Relaxed surfaces of NiP (Pbca)

Miller indices refer to the conventional cell with roughly a = 6.0 Å, b = 4.9 Å, c = 6.9 Å. A slab's termination, or an adsorbate's site, needn't be the most stable one. Unless it was free, the lattice is the bulk crystal's, which may come from another functional.

A (001) slab (16 Ni and 16 P atoms), relaxed in r2SCAN:
32
Lattice="4.851 0 0 0 5.9969 0 0 0 25.8341" pbc="T T F"
P 1.589 0.247 6.952
P 4.015 2.751 6.952
Ni 2.367 4.191 7.334
Ni 4.792 4.804 7.334
Ni 0.089 1.143 8.394
Ni 2.514 1.856 8.394
P 0.813 3.258 8.569
P 3.239 5.738 8.569
P 0.84 0.34 10.41
P 3.265 2.658 10.41
Ni 0.076 4.154 10.518
Ni 2.502 4.841 10.518
Ni 2.349 1.167 11.891
Ni 4.774 1.831 11.891
P 1.58 3.338 11.981
P 4.005 5.658 11.981
P 1.58 0.339 13.853
P 4.005 2.659 13.853
Ni 2.349 4.166 13.943
Ni 4.774 4.83 13.943
Ni 0.076 1.156 15.316
Ni 2.502 1.843 15.316
P 0.84 3.339 15.425
P 3.265 5.657 15.425
P 0.813 0.259 17.265
P 3.239 2.739 17.265
Ni 0.089 4.141 17.44
Ni 2.514 4.854 17.44
Ni 2.367 1.193 18.5
Ni 4.792 1.806 18.5
P 1.589 3.246 18.882
P 4.015 5.75 18.882

A (111) slab (32 Ni and 32 P atoms), relaxed in r2SCAN:
64
Lattice="7.7134 0 0 3.0509 7.8398 0 0 0 26.7012" pbc="T T F"
Ni 0.186 0.022 7.243
P 5.821 0.77 7.175
P 4.372 5.986 7.295
P 2.38 0.219 7.472
P 8.393 6.616 7.918
Ni 4.801 2.377 8.4
P 6.398 3.865 8.424
Ni 6.303 6.118 8.372
Ni 2.536 5.59 8.486
P 2.9 3.467 8.68
P 0.822 1.267 8.932
Ni 8.455 3.459 9.131
Ni 6.708 0.059 9.292
Ni 4.646 4.731 9.608
Ni 2.903 0.925 9.734
P 5.033 1.123 10.172
Ni 7.896 6.732 10.314
Ni 6.328 2.935 10.486
P 5.641 6.59 10.467
Ni 2.546 4.161 10.877
P 10.145 6.424 10.873
Ni 0.916 0.205 11.041
P 8.042 4.163 11.244
P 2.981 2.067 11.71
P 4.679 3.925 11.697
P 7.528 1.916 12.126
Ni 6.837 5.807 12.311
Ni 5.23 1.775 12.383
P 8.45 7.36 12.486
P 5.101 7.188 12.837
Ni 1.479 3.152 12.999
Ni 2.91 6.946 13.068
Ni 4.803 5.105 13.633
Ni 3.183 1.059 13.702
P 2.612 4.862 13.864
P 6.976 4.691 14.215
Ni 7.146 2.436 14.318
Ni 8.59 6.243 14.39
P 4.848 2.295 14.575
P 7.696 0.286 15.004
P 1.682 2.144 14.991
P 4.334 0.048 15.457
Ni 3.747 4.006 15.66
Ni 2.116 0.05 15.825
P 5.282 5.627 15.828
Ni 6.048 1.276 16.215
P 9.786 5.46 16.234
Ni 7.53 5.318 16.387
P 7.343 3.088 16.529
Ni 1.759 3.286 16.967
Ni 3.067 7.32 17.094
Ni 5.668 4.151 17.41
Ni 3.921 0.752 17.57
P 3.841 2.944 17.769
P 1.762 0.744 18.021
Ni 5.178 6.461 18.215
P 5.978 0.346 18.277
Ni 7.575 1.834 18.301
Ni 9.124 5.933 18.329
P 7.034 5.435 18.784
P 2.282 3.991 19.229
P 3.341 6.065 19.406
P 6.555 3.441 19.526
Ni 4.477 4.189 19.458
